Relaxed surfaces of CdAl2Te4 (Pmm2)

Miller indices refer to the conventional cell with roughly a = 4.2 Å, b = 8.5 Å, c = 6.4 Å. A slab's termination, or an adsorbate's site, needn't be the most stable one. Unless it was free, the lattice is the bulk crystal's, which may come from another functional.

A (111) slab (8 Al, 4 Cd and 16 Te atoms), relaxed in r2SCAN+rVV10 with the first 10 atoms held:
28
Lattice="7.6088 0 0 2.3365 9.1973 0 0 0 26.7102" pbc="T T F"
Te 7.2 8.928 11.264
Al 3.698 2.16 11.427
Te 1.187 1.899 12.251
Al 3.698 5.752 12.91
Te 5.101 3.6 13.032
Te 8.796 5.355 13.678
Cd 7.626 7.854 13.867
Te 4.864 7.589 14.508
Al 1.361 0.821 14.672
Te 6.46 0.56 15.496
Te 5.946 7.863 7.129
Te 7.24 1.051 7.845
Cd 2.441 0.965 7.861
Al 6.237 3.168 8.882
Te 3.622 3.234 8.993
Al 5.999 7.115 9.549
Te 7.635 5.077 9.688
Cd 7.611 0.035 10.487
Te 3.544 6.711 10.461
Al 1.251 4.741 16.193
Te 2.496 2.378 16.455
Te 6.387 4.277 16.852
Cd 4.967 6.831 17.368
Al 7.673 2.159 17.603
Al 8.719 8.444 18.031
Te 2.356 6.104 18.105
Te 6.32 8.667 18.781
Te 7.698 0.774 19.671

A (120) slab (16 Al, 8 Cd and 32 Te atoms), relaxed in r2SCAN+rVV10 with the first 22 atoms held:
56
Lattice="11.9742 0 0 0 12.6674 0 0 0 26.3538" pbc="T T F"
Te 4.345 4.907 11.5
Te 4.345 11.241 11.5
Te 1.533 1.61 11.68
Te 7.52 1.894 11.68
Te 1.533 7.943 11.68
Te 7.52 8.228 11.68
Te 10.695 4.907 11.86
Te 10.695 11.241 11.86
Al 2.912 3.295 13.048
Al 2.912 9.629 13.048
Cd 6.036 6.313 13.177
Cd 6.036 12.647 13.177
Al 9.159 3.295 13.305
Al 9.159 9.629 13.305
Te 1.376 4.907 14.494
Te 1.376 11.241 14.494
Te 10.538 1.61 14.674
Te 4.551 1.894 14.674
Te 10.538 7.943 14.674
Te 4.551 8.228 14.674
Te 7.726 4.907 14.854
Te 7.726 11.241 14.854
Cd 0.061 0.115 8.394
Te 7.483 4.995 8.41
Te 7.286 10.844 8.366
Te 4.349 7.816 8.491
Te 11.304 7.894 8.508
Te 10.181 1.99 8.566
Te 1.453 4.545 8.579
Te 4.854 1.642 8.701
Te 1.872 10.941 8.657
Al 1.923 7.193 9.184
Al 3.093 2.97 9.877
Al 6.219 3.459 9.94
Al 5.74 9.57 9.95
Cd 9.196 6.483 9.951
Cd 8.767 12.449 10.029
Al 11.78 3.232 10.243
Al 0.156 9.715 10.195
Al 0.291 9.566 16.111
Al 11.915 3.381 16.159
Cd 3.304 6.115 16.325
Cd 2.875 0.149 16.403
Al 6.331 3.237 16.404
Al 5.853 9.793 16.414
Al 8.978 9.304 16.476
Al 10.148 0.859 17.17
Te 10.199 4.607 17.696
Te 7.217 7.976 17.653
Te 0.767 1.561 17.845
Te 1.89 8.323 17.787
Te 10.618 10.879 17.774
Te 7.723 1.482 17.863
Te 4.588 11.329 17.944
Te 4.785 4.51 17.987
Cd 0.036 6.449 17.96

A (111) slab (16 Al, 8 Cd and 32 Te atoms), relaxed in r2SCAN+rVV10 with the first 18 atoms held:
56
Lattice="9.4894 0 0 -3.7468 14.7491 0 0 0 27.3567" pbc="T T F"
Al 1.131 4.322 11.427
Al -0.743 11.697 11.427
Te 0.26 6.691 12.251
Te -1.614 14.066 12.251
Al 4.612 5.207 12.91
Al 2.738 12.581 12.91
Te 2.871 3.317 13.032
Te 0.998 10.692 13.032
Te 5.483 0.168 13.678
Te 3.609 7.542 13.678
Cd 7.616 1.917 13.867
Cd 5.743 9.292 13.867
Te 6.679 4.529 14.508
Te 4.806 11.904 14.508
Al -0.743 6.257 14.672
Al -2.616 13.632 14.672
Te 0.26 1.252 15.496
Te -1.614 8.626 15.496
Te 7.17 3.657 7.108
Te 0.936 0.457 7.827
Cd -0.314 5.257 7.869
Te -0.768 8.043 7.928
Cd -2.645 12.293 8.252
Al 2.695 2.015 8.828
Te 3.445 8.9 8.915
Al 1.041 9.636 8.863
Te 2.155 4.59 8.984
Te 0.162 12.081 8.963
Al 6.484 3.34 9.53
Al 4.927 10.986 9.478
Te 4.927 1.244 9.665
Cd 0.044 0.038 10.498
Te 5.498 5.62 10.476
Cd -1.82 7.381 10.482
Te 3.591 13.038 10.474
Te 8.544 2.619 11.24
Te 6.715 9.946 11.306
Al 3.033 7.245 16.18
Te -0.848 12.628 16.23
Al 0.936 14.476 16.166
Te 1.045 5.442 16.339
Te 1.971 9.472 16.946
Te 3.961 2.177 17.001
Cd 6.085 4.202 17.297
Cd 4.115 11.513 17.312
Al 0.203 7.706 17.551
Al 8.557 0.56 17.811
Al 6.563 8.276 17.991
Te 2.673 13.811 18.049
Te 4.63 6.455 18.088
Al 1.959 1.77 18.585
Te 6.082 10.571 18.879
Te 7.777 2.79 19.1
Te -2.816 14.329 19.288
Te -1.152 7.278 19.604
Te 0.805 3.82 19.656

A (001) slab (8 Al, 4 Cd and 16 Te atoms), relaxed in r2SCAN+rVV10 with the first 10 atoms held:
28
Lattice="8.4327 0 0 0 8.5013 0 0 0 27.0474" pbc="T T F"
Te 2.108 0 11.609
Te 6.325 0 11.609
Te 2.108 4.251 11.894
Te 6.325 4.251 11.894
Cd 0 0 13.524
Cd 4.216 0 13.524
Te 0 2.381 14.93
Te 4.216 2.381 14.93
Te 0 6.12 14.93
Te 4.216 6.12 14.93
Cd 0 0 8.218
Te 4.216 2.099 8.51
Te 4.216 6.403 8.51
Te 0 2.543 8.656
Te 0 5.959 8.656
Al 2.281 2.343 10.187
Al 6.152 2.343 10.187
Al 2.281 6.158 10.187
Al 6.152 6.158 10.187
Al 2.089 2.296 16.532
Al 6.343 2.296 16.532
Al 2.089 6.205 16.532
Al 6.343 6.205 16.532
Te 1.697 0 17.994
Te 6.736 0 17.994
Te 2.115 4.251 18.218
Te 6.318 4.251 18.218
Cd 4.216 0 18.526

A (010) slab (4 Al, 2 Cd and 8 Te atoms), relaxed in r2SCAN+rVV10 with the first 5 atoms held:
14
Lattice="4.2164 0 0 0 6.3337 0 0 0 29.0747" pbc="T T F"
Te 2.108 4.724 11.441
Te 0 1.426 13.31
Al 2.108 3.039 13.383
Cd 0 0.02 15.691
Te 2.108 4.439 15.691
Te 2.108 4.244 7.038
Cd 0 5.816 7.852
Al 2.108 3.114 9.42
Te 0 1.522 9.62
Al 2.108 3.023 17.968
Te 0 1.407 18.111
Te 2.108 4.744 19.855
Al 2.108 2.836 21.538
Te 0 1.778 22.563

A (121) slab (8 Al, 4 Cd and 16 Te atoms), relaxed in r2SCAN+rVV10 with the first 11 atoms held:
28
Lattice="7.6088 0 0 -2.9358 11.0248 0 0 0 24.9732" pbc="T T F"
Te 5.86 5.802 10.607
Cd 2.353 2.228 11.197
Te -0.409 1.786 11.732
Te 2.165 7.198 11.853
Al 0.762 9.29 12.37
Al 6.034 4.059 12.603
Te -1.748 8.685 12.988
Te 3.524 3.567 13.314
Cd -2.919 11.018 13.903
Te 1.928 10.576 14.438
Te -0.172 4.963 14.56
Te 5.923 2.057 7.381
Te 0.929 7.549 7.793
Cd 4.726 3.987 8.818
Te 1.955 3.803 8.941
Te 4.717 9.613 9.172
Al 6.198 0.692 9.473
Al 2.437 8.582 9.529
Al 0.783 5.969 9.818
Te 0.758 10.88 10.267
Al -1.421 7.374 15.238
Al 3.406 1.664 15.354
Al 5.08 4.396 15.729
Te 3.735 6.61 15.744
Te 1.032 1.314 16.062
Cd 1.738 8.549 16.351
Te 4.872 2.486 17.318
Te -0.524 7.899 17.563
